Relaxed structures: I4/mcm Mo2B(001) on Pnma YScO3(100)

3 cells of Mo2B(001) on 2 of YScO3(100), with [010] along [001]; the film is strained by −2.1% and −5.0% in the plane and +3.4% along its normal. The learned potential PET-MAD placed the film on the substrate, for up to three pairs of terminations. DFT then relaxed up to 6 Å on each side of the interface, with the rest of the substrate held and the rest of the film rigid, and the same atoms of each slab alone.

The interface (30 B, 60 Mo, 84 O, 28 Sc and 28 Y atoms), relaxed in r2SCAN+rVV10:
230
Lattice="5.4169 0 0 0 15.7767 0 0 0 44.8" pbc="T T F"
O 3.432 0.138 6.827
O 3.432 3.809 6.826
O 3.432 8.026 6.827
O 3.432 11.697 6.826
O 0.574 1.974 7.274
O 0.574 9.863 7.274
Y 2.796 5.918 7.5
Y 2.796 13.806 7.5
Sc 5.248 0.116 7.683
Sc 5.247 3.831 7.682
Sc 5.248 8.004 7.683
Sc 5.247 11.719 7.682
Y 2.654 1.975 7.837
O 4.911 5.918 7.837
Y 2.654 9.864 7.837
O 4.911 13.807 7.837
O 1.573 4.487 8.782
O 1.574 7.346 8.782
O 1.573 12.375 8.782
O 1.574 15.235 8.782
O 4.4 0.506 9.431
O 4.399 3.435 9.429
O 4.4 8.395 9.431
O 4.399 11.324 9.429
O 1.989 1.973 10.104
Y 0.148 5.917 10.098
O 1.989 9.861 10.104
Y 0.148 13.806 10.098
Sc 2.673 0.02 10.467
Sc 2.672 3.925 10.467
Sc 2.673 7.908 10.467
Sc 2.672 11.813 10.467
O 3.386 5.917 10.714
O 3.386 13.805 10.714
Y 5.303 1.973 10.858
Y 5.303 9.861 10.858
O 1.044 4.484 11.612
O 1.046 7.349 11.613
O 1.044 12.373 11.612
O 1.046 15.237 11.613
O 3.734 0.532 12.224
O 3.734 3.413 12.224
O 3.734 8.42 12.224
O 3.734 11.301 12.224
O 0.702 1.972 12.999
Y 2.606 5.916 12.961
O 0.702 9.86 12.999
Y 2.606 13.805 12.961
Sc 0 0 13.325
Sc 0 3.944 13.325
Sc 0 7.888 13.325
Sc 0 11.832 13.325
Y 2.811 1.972 13.689
O 4.715 5.916 13.651
Y 2.811 9.86 13.689
O 4.715 13.805 13.651
O 1.683 4.476 14.427
O 1.683 7.357 14.427
O 1.683 12.364 14.427
O 1.683 15.245 14.427
O 4.392 0.532 15.081
O 4.392 3.413 15.081
O 4.392 8.42 15.081
O 4.392 11.301 15.081
Y 0.102 5.916 15.819
Y 0.102 13.805 15.819
O 2.006 1.972 15.857
O 2.006 9.86 15.857
Sc 2.708 0 16.183
Sc 2.708 3.944 16.183
Sc 2.708 7.888 16.183
Sc 2.708 11.832 16.183
Y 5.314 1.972 16.547
O 3.41 5.916 16.509
Y 5.314 9.86 16.547
O 3.41 13.805 16.509
O 1.025 4.476 17.284
O 1.025 7.357 17.284
O 1.025 12.364 17.284
O 1.025 15.245 17.284
O 3.734 0.532 17.939
O 3.734 3.413 17.939
O 3.734 8.42 17.939
O 3.734 11.301 17.939
O 0.702 1.972 18.714
Y 2.606 5.916 18.676
O 0.702 9.86 18.714
Y 2.606 13.805 18.676
Sc 0 0 19.04
Sc 0 3.944 19.04
Sc 0 7.888 19.04
Sc 0 11.832 19.04
Y 2.811 1.972 19.404
O 4.715 5.916 19.366
Y 2.811 9.86 19.404
O 4.715 13.805 19.366
O 1.683 4.476 20.142
O 1.683 7.357 20.142
O 1.683 12.364 20.142
O 1.683 15.245 20.142
O 4.378 0.54 20.762
O 4.37 3.414 20.766
O 4.393 8.418 20.784
O 4.397 11.308 20.786
Y 0.12 5.928 21.543
Y 0.127 13.797 21.546
O 2.024 1.973 21.597
O 2.038 9.866 21.62
Sc 2.701 3.947 21.863
Sc 2.728 7.879 21.902
Sc 2.727 11.851 21.879
Sc 2.714 15.761 21.87
Y 5.303 1.985 22.227
O 3.424 5.912 22.174
O 3.434 13.809 22.195
Y 5.306 9.859 22.273
O 1.014 4.47 23.007
O 1.047 15.237 22.999
O 1.083 7.315 23.058
O 1.096 12.402 23.067
O 3.748 0.479 23.596
O 3.725 3.508 23.645
O 3.82 8.401 23.619
O 3.817 11.394 23.624
O 0.572 1.976 24.32
Y 2.606 5.804 24.297
Y 2.63 13.794 24.346
O 0.64 9.863 24.368
Sc 5.389 15.763 24.775
Y 2.669 1.95 24.86
Sc 5.373 3.927 24.863
Sc 0.039 7.874 24.862
Y 2.749 9.905 24.876
Sc 0.004 11.883 24.857
O 4.624 5.959 25.23
O 4.703 13.836 25.169
O 1.785 4.279 25.739
O 1.735 15.234 25.772
O 1.825 7.18 25.881
O 1.9 12.064 25.897
Mo 3.893 6.659 27.31
Mo 1.07 5.685 27.367
Mo 4.576 14.39 27.409
Mo 1.117 0.542 27.533
Mo 3.671 11.743 27.5
Mo 1.894 13.712 27.497
Mo 3.996 1.3 27.559
Mo 1.878 3.132 27.579
Mo 1.898 8.496 27.593
Mo 4.529 9.192 27.59
Mo 1.004 10.973 27.569
Mo 4.585 3.867 27.752
B 2.804 4.956 28.568
B 0.132 7.423 28.615
B 0.07 12.752 28.589
B 2.885 15.388 28.632
B 0.219 2.203 28.845
B 2.784 10.147 28.829
Mo 4.59 5.747 29.881
Mo 1.891 6.577 29.894
Mo 3.749 8.359 29.944
Mo 4.602 11.026 29.948
Mo 1.838 11.878 29.941
Mo 3.742 13.626 29.896
Mo 1.056 14.476 29.899
Mo 4.631 0.457 29.961
Mo 1.971 1.304 29.983
Mo 3.745 3.137 29.992
Mo 1.079 3.986 29.956
Mo 1 9.193 29.979
B 0.141 2.224 31.142
B 2.808 10.122 31.12
B 2.841 4.876 31.21
B 0.127 7.447 31.185
B 0.099 12.755 31.196
B 2.827 15.339 31.201
Mo 1.049 0.487 32.422
Mo 3.773 1.325 32.417
Mo 1.902 3.11 32.426
Mo 4.621 3.953 32.427
Mo 1.051 5.75 32.411
Mo 3.761 6.588 32.405
Mo 1.903 8.38 32.415
Mo 4.592 9.212 32.404
Mo 1.046 11 32.419
Mo 3.743 11.836 32.413
Mo 1.896 13.631 32.412
Mo 4.601 14.468 32.41
B 0.12 2.22 33.646
B 2.828 4.849 33.649
B 0.12 7.479 33.646
B 2.828 10.108 33.649
B 0.12 12.738 33.646
B 2.828 15.367 33.649
Mo 4.602 0.494 34.88
Mo 1.894 1.318 34.88
Mo 3.762 3.121 34.88
Mo 1.052 3.949 34.88
Mo 4.602 5.753 34.88
Mo 1.894 6.577 34.88
Mo 3.762 8.38 34.88
Mo 1.052 9.208 34.88
Mo 4.602 11.012 34.88
Mo 1.894 11.836 34.88
Mo 3.762 13.639 34.88
Mo 1.052 14.467 34.88
B 0.12 2.219 36.137
B 2.83 4.85 36.135
B 0.12 7.478 36.137
B 2.83 10.109 36.135
B 0.12 12.737 36.137
B 2.83 15.368 36.135
Mo 1.048 0.481 37.292
Mo 3.757 1.328 37.295
Mo 1.9 3.113 37.291
Mo 4.607 3.958 37.292
Mo 1.048 5.74 37.292
Mo 3.757 6.587 37.295
Mo 1.9 8.371 37.291
Mo 4.607 9.216 37.292
Mo 1.048 10.999 37.292
Mo 3.757 11.846 37.295
Mo 1.9 13.63 37.291
Mo 4.607 14.475 37.292
B 0.122 2.22 38.069
B 2.829 4.847 38.072
B 0.122 7.479 38.069
B 2.829 10.106 38.072
B 0.122 12.738 38.069
B 2.829 15.365 38.072

The strained slab of I4/mcm Mo2B(001) alone (30 B and 60 Mo atoms), relaxed in r2SCAN+rVV10:
90
Lattice="5.4169 0 0 0 15.7767 0 0 0 24" pbc="T T F"
Mo 0.992 0.425 6.736
Mo 3.589 1.24 6.735
Mo 1.895 3.173 6.735
Mo 4.491 3.988 6.736
Mo 0.993 5.684 6.736
Mo 3.588 6.499 6.735
Mo 1.895 8.432 6.735
Mo 4.491 9.247 6.736
Mo 0.992 10.943 6.736
Mo 3.589 11.758 6.735
Mo 1.895 13.691 6.735
Mo 4.491 14.505 6.736
B 0.034 2.207 7.723
B 0.033 7.465 7.723
B 0.033 12.724 7.723
B 2.742 4.836 7.988
B 2.742 10.095 7.987
B 2.742 15.354 7.986
Mo 4.543 0.497 9.109
Mo 1.784 1.339 9.114
Mo 3.699 3.074 9.114
Mo 0.94 3.915 9.109
Mo 4.544 5.757 9.109
Mo 1.784 6.598 9.114
Mo 3.699 8.333 9.114
Mo 0.94 9.174 9.109
Mo 4.544 11.015 9.109
Mo 1.785 11.857 9.114
Mo 3.699 13.592 9.114
Mo 0.94 14.433 9.109
B 2.742 4.836 10.277
B 2.742 10.095 10.278
B 2.742 15.354 10.278
B 0.033 2.207 10.412
B 0.033 7.466 10.412
B 0.033 12.725 10.411
Mo 0.976 0.463 11.579
Mo 3.665 1.299 11.578
Mo 1.818 3.114 11.578
Mo 4.507 3.95 11.58
Mo 0.976 5.722 11.579
Mo 3.665 6.558 11.577
Mo 1.818 8.373 11.578
Mo 4.507 9.209 11.58
Mo 0.976 10.981 11.579
Mo 3.665 11.817 11.577
Mo 1.818 13.631 11.578
Mo 4.507 14.468 11.58
B 0.034 2.207 12.806
B 2.742 4.836 12.809
B 0.034 7.466 12.806
B 2.742 10.095 12.809
B 0.034 12.724 12.806
B 2.742 15.354 12.809
Mo 4.516 0.481 14.04
Mo 1.807 1.304 14.04
Mo 3.675 3.107 14.04
Mo 0.966 3.936 14.04
Mo 4.516 5.74 14.04
Mo 1.807 6.563 14.04
Mo 3.675 8.366 14.04
Mo 0.966 9.194 14.04
Mo 4.516 10.998 14.04
Mo 1.807 11.822 14.04
Mo 3.675 13.625 14.04
Mo 0.966 14.453 14.04
B 0.034 2.206 15.297
B 2.744 4.836 15.295
B 0.034 7.464 15.297
B 2.744 10.095 15.295
B 0.034 12.723 15.297
B 2.744 15.354 15.295
Mo 0.962 0.467 16.452
Mo 3.671 1.314 16.455
Mo 1.814 3.099 16.451
Mo 4.52 3.944 16.452
Mo 0.962 5.726 16.452
Mo 3.671 6.573 16.455
Mo 1.814 8.358 16.451
Mo 4.52 9.203 16.452
Mo 0.962 10.985 16.452
Mo 3.671 11.832 16.455
Mo 1.814 13.617 16.451
Mo 4.52 14.462 16.452
B 0.035 2.206 17.229
B 2.742 4.833 17.232
B 0.035 7.465 17.229
B 2.742 10.092 17.232
B 0.035 12.724 17.229
B 2.742 15.351 17.232

The interface (30 B, 60 Mo, 84 O, 28 Sc and 28 Y atoms), relaxed in r2SCAN+rVV10:
230
Lattice="5.4169 0 0 0 15.7767 0 0 0 44.8" pbc="T T F"
O 3.432 0.138 6.781
O 3.432 3.809 6.779
O 3.432 8.026 6.781
O 3.432 11.697 6.779
O 0.574 1.974 7.227
O 0.574 9.863 7.227
Y 2.796 5.918 7.453
Y 2.796 13.806 7.453
Sc 5.248 0.116 7.637
Sc 5.247 3.831 7.636
Sc 5.248 8.004 7.637
Sc 5.247 11.719 7.636
Y 2.654 1.975 7.791
O 4.911 5.918 7.79
Y 2.654 9.864 7.791
O 4.911 13.807 7.79
O 1.573 4.487 8.736
O 1.574 7.346 8.736
O 1.573 12.375 8.736
O 1.574 15.235 8.736
O 4.4 0.506 9.385
O 4.399 3.435 9.383
O 4.4 8.395 9.385
O 4.399 11.324 9.383
O 1.989 1.973 10.058
Y 0.148 5.917 10.051
O 1.989 9.861 10.058
Y 0.148 13.806 10.051
Sc 2.673 0.02 10.421
Sc 2.672 3.925 10.421
Sc 2.673 7.908 10.421
Sc 2.672 11.813 10.421
O 3.386 5.917 10.668
O 3.386 13.805 10.668
Y 5.303 1.973 10.811
Y 5.303 9.861 10.811
O 1.044 4.484 11.566
O 1.046 7.349 11.566
O 1.044 12.373 11.566
O 1.046 15.237 11.566
O 3.734 0.532 12.177
O 3.734 3.413 12.177
O 3.734 8.42 12.177
O 3.734 11.301 12.177
Y 2.606 5.916 12.915
Y 2.606 13.805 12.915
O 0.702 1.972 12.953
O 0.702 9.86 12.953
Sc 0 0 13.279
Sc 0 3.944 13.279
Sc 0 7.888 13.279
Sc 0 11.832 13.279
Y 2.811 1.972 13.643
O 4.715 5.916 13.605
Y 2.811 9.86 13.643
O 4.715 13.805 13.605
O 1.683 4.476 14.38
O 1.683 7.357 14.38
O 1.683 12.364 14.38
O 1.683 15.245 14.38
O 4.392 0.532 15.035
O 4.392 3.413 15.035
O 4.392 8.42 15.035
O 4.392 11.301 15.035
O 2.006 1.972 15.81
Y 0.102 5.916 15.772
O 2.006 9.86 15.81
Y 0.102 13.805 15.772
Sc 2.708 0 16.136
Sc 2.708 3.944 16.136
Sc 2.708 7.888 16.136
Sc 2.708 11.832 16.136
Y 5.314 1.972 16.5
O 3.41 5.916 16.462
Y 5.314 9.86 16.5
O 3.41 13.805 16.462
O 1.025 4.476 17.238
O 1.025 7.357 17.238
O 1.025 12.364 17.238
O 1.025 15.245 17.238
O 3.734 0.532 17.892
O 3.734 3.413 17.892
O 3.734 8.42 17.892
O 3.734 11.301 17.892
Y 2.606 5.916 18.63
Y 2.606 13.805 18.63
O 0.702 1.972 18.668
O 0.702 9.86 18.668
Sc 0 0 18.994
Sc 0 3.944 18.994
Sc 0 7.888 18.994
Sc 0 11.832 18.994
O 4.715 5.916 19.32
O 4.715 13.805 19.32
Y 2.811 1.972 19.358
Y 2.811 9.86 19.358
O 1.683 4.476 20.095
O 1.683 7.357 20.095
O 1.683 12.364 20.095
O 1.683 15.245 20.095
O 4.379 0.548 20.709
O 4.385 3.425 20.749
O 4.391 11.291 20.734
O 4.401 8.4 20.759
O 2.018 1.973 21.53
Y 0.094 5.934 21.505
O 2.025 9.861 21.547
Y 0.127 13.796 21.48
Sc 2.706 3.954 21.842
Sc 2.725 11.834 21.832
Sc 2.722 15.774 21.814
Sc 2.721 7.886 21.861
O 3.421 13.808 22.101
Y 5.311 1.957 22.178
O 3.389 5.915 22.166
Y 5.306 9.868 22.229
O 1.045 15.258 22.913
O 1.018 4.462 22.957
O 1.062 7.356 22.997
O 1.068 12.373 22.958
O 3.779 0.5 23.553
O 3.683 3.425 23.635
O 3.781 8.444 23.611
O 3.778 11.367 23.601
O 0.615 1.968 24.306
Y 2.531 5.895 24.333
O 0.645 9.88 24.345
Y 2.659 13.826 24.257
Sc 5.379 3.917 24.685
O 4.754 5.92 24.727
Sc 0.031 11.93 24.733
Sc 0.024 15.725 24.687
Sc 0.029 7.908 24.772
Y 2.675 1.892 24.926
Y 2.714 9.9 24.943
O 4.748 13.833 24.953
O 1.871 15.425 25.589
O 1.858 12.371 25.746
O 1.639 4.343 25.81
O 1.86 7.542 25.771
B 4.557 5.888 26.217
B 4.497 0.685 26.908
B 4.493 11.074 26.889
Mo 2.81 4.87 27.473
Mo 3.533 7.531 27.473
Mo 3.529 12.87 27.52
Mo 2.615 15.536 27.536
Mo 0.084 4.258 27.567
Mo 0.858 6.82 27.555
Mo 0.954 12.004 27.591
Mo 5.361 14.617 27.635
Mo 0.889 1.59 27.761
Mo 3.621 2.45 27.804
Mo 0.005 9.351 27.752
Mo 2.707 10.184 27.883
B 4.443 0.573 28.743
B 4.553 11.207 28.742
B 4.501 5.891 28.753
B 1.794 13.772 28.786
B 1.796 3.294 28.934
B 1.803 8.442 28.894
Mo 0.857 5.005 30.038
Mo 2.759 6.741 30.008
Mo 5.416 7.584 30.043
Mo 2.747 12.044 30.026
Mo 3.573 14.652 30.032
Mo 0.844 15.496 30.024
Mo 2.724 1.476 30.104
Mo 0.008 2.333 30.074
Mo 3.598 4.17 30.067
Mo 3.596 9.393 30.105
Mo 0.853 10.25 30.108
Mo 0.026 12.865 30.063
B 1.809 3.259 31.24
B 1.788 8.471 31.247
B 4.512 0.596 31.329
B 4.513 5.879 31.349
B 4.492 11.147 31.332
B 1.8 13.769 31.276
Mo 0.875 1.504 32.526
Mo 3.581 2.351 32.525
Mo 0.012 4.13 32.526
Mo 2.721 4.982 32.524
Mo 0.875 6.763 32.526
Mo 3.581 7.61 32.525
Mo 0.012 9.389 32.526
Mo 2.721 10.241 32.524
Mo 0.875 12.022 32.526
Mo 3.581 12.868 32.525
Mo 0.012 14.648 32.526
Mo 2.721 15.5 32.524
B 4.507 0.612 33.664
B 4.507 5.871 33.664
B 4.507 11.13 33.664
B 1.798 3.242 33.856
B 1.798 8.501 33.856
B 1.798 13.76 33.856
Mo 2.761 1.476 34.985
Mo 5.401 2.312 34.978
Mo 3.611 4.175 34.979
Mo 0.833 5.008 34.983
Mo 2.761 6.734 34.985
Mo 5.401 7.571 34.978
Mo 3.611 9.434 34.979
Mo 0.833 10.267 34.983
Mo 2.761 11.993 34.985
Mo 5.401 12.83 34.978
Mo 3.611 14.692 34.979
Mo 0.833 15.526 34.983
B 1.799 3.242 36.055
B 1.799 8.501 36.055
B 1.799 13.76 36.055
B 4.506 0.614 36.349
B 4.506 5.873 36.349
B 4.506 11.132 36.349
Mo 0.915 1.572 37.387
Mo 3.525 2.393 37.379
Mo 0.071 4.093 37.376
Mo 2.681 4.913 37.387
Mo 0.915 6.831 37.387
Mo 3.525 7.652 37.379
Mo 0.071 9.351 37.376
Mo 2.681 10.172 37.387
Mo 0.915 12.09 37.387
Mo 3.525 12.911 37.379
Mo 0.071 14.61 37.376
Mo 2.681 15.431 37.387
B 4.504 0.613 38.135
B 4.504 5.872 38.135
B 4.504 11.131 38.135

The strained slab of I4/mcm Mo2B(001) alone (30 B and 60 Mo atoms), relaxed in r2SCAN+rVV10:
90
Lattice="5.4169 0 0 0 15.7767 0 0 0 25.6" pbc="T T F"
B 4.548 0.594 7.153
B 4.548 5.853 7.153
B 4.548 11.112 7.153
Mo 0.964 1.552 7.914
Mo 3.585 2.374 7.926
Mo 0.095 4.073 7.926
Mo 2.716 4.894 7.914
Mo 0.964 6.811 7.914
Mo 3.585 7.633 7.926
Mo 0.095 9.332 7.927
Mo 2.716 10.153 7.914
Mo 0.964 12.07 7.914
Mo 3.585 12.892 7.926
Mo 0.095 14.591 7.926
Mo 2.716 15.412 7.914
B 4.548 0.594 9
B 4.548 5.853 9
B 4.548 11.112 9
B 1.84 3.223 9.242
B 1.84 8.482 9.242
B 1.84 13.741 9.242
Mo 2.801 1.468 10.328
Mo 0.044 2.297 10.327
Mo 3.636 4.149 10.327
Mo 0.879 4.978 10.329
Mo 2.801 6.727 10.328
Mo 0.044 7.556 10.327
Mo 3.636 9.408 10.327
Mo 0.879 10.237 10.329
Mo 2.801 11.986 10.328
Mo 0.044 12.815 10.327
Mo 3.636 14.667 10.327
Mo 0.879 15.496 10.329
B 1.84 3.224 11.508
B 1.84 8.483 11.508
B 1.84 13.741 11.508
B 4.55 0.594 11.636
B 4.55 5.852 11.636
B 4.55 11.111 11.636
Mo 0.917 1.486 12.799
Mo 3.623 2.332 12.797
Mo 0.055 4.112 12.798
Mo 2.763 4.963 12.796
Mo 0.917 6.745 12.799
Mo 3.623 7.591 12.797
Mo 0.055 9.37 12.798
Mo 2.763 10.222 12.796
Mo 0.917 12.004 12.799
Mo 3.623 12.85 12.797
Mo 0.055 14.629 12.798
Mo 2.763 15.481 12.796
B 4.549 0.594 13.937
B 4.549 5.853 13.937
B 4.549 11.111 13.937
B 1.84 3.223 14.129
B 1.84 8.482 14.129
B 1.84 13.741 14.129
Mo 2.803 1.457 15.258
Mo 0.026 2.293 15.251
Mo 3.654 4.156 15.252
Mo 0.876 4.99 15.256
Mo 2.803 6.716 15.258
Mo 0.026 7.552 15.251
Mo 3.654 9.415 15.252
Mo 0.876 10.248 15.256
Mo 2.803 11.975 15.258
Mo 0.026 12.811 15.251
Mo 3.654 14.674 15.252
Mo 0.876 15.507 15.256
B 1.841 3.223 16.328
B 1.841 8.482 16.328
B 1.841 13.741 16.328
B 4.548 0.595 16.621
B 4.548 5.854 16.621
B 4.548 11.113 16.621
Mo 0.113 4.074 17.648
Mo 0.113 9.333 17.648
Mo 0.113 14.592 17.648
Mo 0.958 1.553 17.66
Mo 3.567 2.375 17.651
Mo 2.724 4.894 17.659
Mo 0.958 6.812 17.66
Mo 3.567 7.634 17.651
Mo 2.724 10.153 17.659
Mo 0.958 12.071 17.66
Mo 3.567 12.892 17.651
Mo 2.724 15.412 17.659
B 4.546 0.594 18.407
B 4.546 5.853 18.407
B 4.546 11.112 18.407

The interface (30 B, 60 Mo, 84 O, 28 Sc and 28 Y atoms), relaxed in r2SCAN+rVV10:
230
Lattice="5.4169 0 0 0 15.7767 0 0 0 44.8" pbc="T T F"
O 3.432 0.138 7.055
O 3.432 3.809 7.054
O 3.432 8.026 7.055
O 3.432 11.697 7.054
O 0.574 1.974 7.502
O 0.574 9.863 7.502
Y 2.796 5.918 7.728
Y 2.796 13.806 7.728
Sc 5.248 0.116 7.911
Sc 5.247 3.831 7.91
Sc 5.248 8.004 7.911
Sc 5.247 11.719 7.91
Y 2.654 1.975 8.065
O 4.911 5.918 8.065
Y 2.654 9.864 8.065
O 4.911 13.807 8.065
O 1.573 4.487 9.01
O 1.574 7.346 9.01
O 1.573 12.375 9.01
O 1.574 15.235 9.01
O 4.4 0.506 9.659
O 4.399 3.435 9.657
O 4.4 8.395 9.659
O 4.399 11.324 9.657
O 1.989 1.973 10.332
Y 0.148 5.917 10.326
O 1.989 9.861 10.332
Y 0.148 13.806 10.326
Sc 2.673 0.02 10.695
Sc 2.672 3.925 10.695
Sc 2.673 7.908 10.695
Sc 2.672 11.813 10.695
O 3.386 5.917 10.942
O 3.386 13.805 10.942
Y 5.303 1.973 11.086
Y 5.303 9.861 11.086
O 1.044 4.484 11.84
O 1.046 7.349 11.841
O 1.044 12.373 11.84
O 1.046 15.237 11.841
O 3.734 0.532 12.452
O 3.734 3.413 12.452
O 3.734 8.42 12.452
O 3.734 11.301 12.452
O 0.702 1.972 13.227
Y 2.606 5.916 13.189
O 0.702 9.86 13.227
Y 2.606 13.805 13.189
Sc 0 0 13.553
Sc 0 3.944 13.553
Sc 0 7.888 13.553
Sc 0 11.832 13.553
Y 2.811 1.972 13.917
O 4.715 5.916 13.879
Y 2.811 9.86 13.917
O 4.715 13.805 13.879
O 1.683 4.476 14.655
O 1.683 7.357 14.655
O 1.683 12.364 14.655
O 1.683 15.245 14.655
O 4.392 0.532 15.309
O 4.392 3.413 15.309
O 4.392 8.42 15.309
O 4.392 11.301 15.309
Y 0.102 5.916 16.047
Y 0.102 13.805 16.047
O 2.006 1.972 16.085
O 2.006 9.86 16.085
Sc 2.708 0 16.411
Sc 2.708 3.944 16.411
Sc 2.708 7.888 16.411
Sc 2.708 11.832 16.411
O 3.41 5.916 16.737
O 3.41 13.805 16.737
Y 5.314 1.972 16.775
Y 5.314 9.86 16.775
O 1.025 4.476 17.512
O 1.025 7.357 17.512
O 1.025 12.364 17.512
O 1.025 15.245 17.512
O 3.734 0.532 18.166
O 3.734 3.413 18.166
O 3.734 8.42 18.166
O 3.734 11.301 18.166
O 0.702 1.972 18.942
Y 2.606 5.916 18.904
O 0.702 9.86 18.942
Y 2.606 13.805 18.904
Sc 0 0 19.268
Sc 0 3.944 19.268
Sc 0 7.888 19.268
Sc 0 11.832 19.268
Y 2.811 1.972 19.632
O 4.715 5.916 19.594
Y 2.811 9.86 19.632
O 4.715 13.805 19.594
O 1.683 4.476 20.37
O 1.683 7.357 20.37
O 1.683 12.364 20.37
O 1.683 15.245 20.37
O 4.396 0.494 21.033
O 4.373 3.372 20.958
O 4.386 8.421 21.024
O 4.357 11.306 20.984
O 2.029 1.951 21.826
Y 0.123 5.904 21.778
O 2.03 9.851 21.838
Y 0.093 13.817 21.77
Sc 2.717 0.002 22.126
Sc 2.725 3.93 22.072
Sc 2.708 7.868 22.105
Sc 2.701 11.835 22.124
O 3.403 5.904 22.346
Y 5.298 1.998 22.489
Y 5.311 9.882 22.462
O 3.402 13.793 22.497
O 1.067 4.436 23.176
O 0.968 12.329 23.185
O 1.053 7.336 23.268
O 1.055 15.209 23.307
O 3.861 3.452 23.768
O 3.825 11.2 23.796
O 3.791 0.523 23.871
O 3.684 8.251 23.945
Y 2.693 5.845 24.492
O 0.611 1.972 24.603
O 0.565 9.762 24.602
Y 2.536 13.892 24.589
Sc 0.078 3.996 25.041
Sc 5.358 7.777 25.016
Sc 5.382 11.783 25.029
Sc 5.393 0.054 25.078
O 4.775 5.871 25.106
Y 2.648 9.84 25.133
Y 2.711 2.11 25.154
O 4.702 13.799 25.264
O 1.918 11.976 25.537
O 1.995 4.163 25.699
O 1.955 15.659 25.919
O 1.746 7.218 26.164
B 4.477 13.967 26.753
B 1.696 11.653 26.939
B 1.502 0.696 27.086
B 1.462 6.23 27.183
B 4.269 3.458 27.304
B 4.288 8.939 27.275
Mo 2.389 4.407 27.881
Mo 3.327 7.149 28.032
Mo 2.612 14.844 27.971
Mo 0.627 2.529 28.099
Mo 5.102 5.328 28.05
Mo 0.65 8.015 28.145
Mo 5.32 10.672 28.119
Mo 3.265 1.74 28.201
Mo 2.522 9.893 28.172
Mo 3.417 12.408 28.21
Mo 5.139 15.697 28.158
Mo 0.662 13.191 28.252
B 4.223 3.568 29.179
B 1.558 6.154 29.196
B 4.277 8.852 29.224
B 1.514 0.841 29.337
B 1.592 11.461 29.549
B 4.259 14.101 29.545
Mo 5.194 1.875 30.534
Mo 2.485 2.703 30.527
Mo 0.589 4.464 30.492
Mo 3.307 5.281 30.499
Mo 5.209 7.062 30.503
Mo 2.521 7.884 30.499
Mo 3.31 0.081 30.56
Mo 0.619 9.667 30.551
Mo 3.372 10.509 30.599
Mo 5.189 12.327 30.601
Mo 2.485 13.199 30.609
Mo 0.647 14.998 30.617
B 1.558 0.968 31.805
B 4.256 3.583 31.799
B 1.553 6.182 31.78
B 4.272 8.783 31.812
B 1.563 11.425 31.755
B 4.267 14.099 31.763
Mo 5.188 0.043 33.017
Mo 3.342 1.824 33.019
Mo 0.631 2.671 33.018
Mo 2.479 4.45 33.019
Mo 5.188 5.302 33.017
Mo 3.342 7.083 33.019
Mo 0.631 7.93 33.018
Mo 2.479 9.709 33.019
Mo 5.188 10.561 33.017
Mo 3.342 12.342 33.019
Mo 0.631 13.188 33.018
Mo 2.479 14.968 33.019
B 1.557 0.932 34.229
B 4.265 3.562 34.243
B 1.557 6.191 34.229
B 4.265 8.821 34.243
B 1.557 11.45 34.229
B 4.265 14.08 34.243
Mo 3.327 0.032 35.468
Mo 5.199 1.833 35.468
Mo 2.485 2.658 35.467
Mo 0.626 4.47 35.468
Mo 3.327 5.291 35.468
Mo 5.199 7.092 35.468
Mo 2.485 7.916 35.467
Mo 0.626 9.728 35.468
Mo 3.327 10.55 35.468
Mo 5.199 12.351 35.468
Mo 2.485 13.175 35.467
Mo 0.626 14.987 35.468
B 1.555 0.932 36.815
B 4.264 3.563 36.772
B 1.555 6.191 36.815
B 4.264 8.822 36.772
B 1.555 11.45 36.815
B 4.264 14.081 36.772
Mo 5.171 0.033 37.84
Mo 3.354 1.84 37.841
Mo 0.626 2.67 37.844
Mo 2.477 4.447 37.84
Mo 5.171 5.292 37.84
Mo 3.354 7.099 37.841
Mo 0.626 7.929 37.844
Mo 2.477 9.706 37.84
Mo 5.171 10.551 37.84
Mo 3.354 12.358 37.841
Mo 0.626 13.188 37.844
Mo 2.477 14.964 37.84
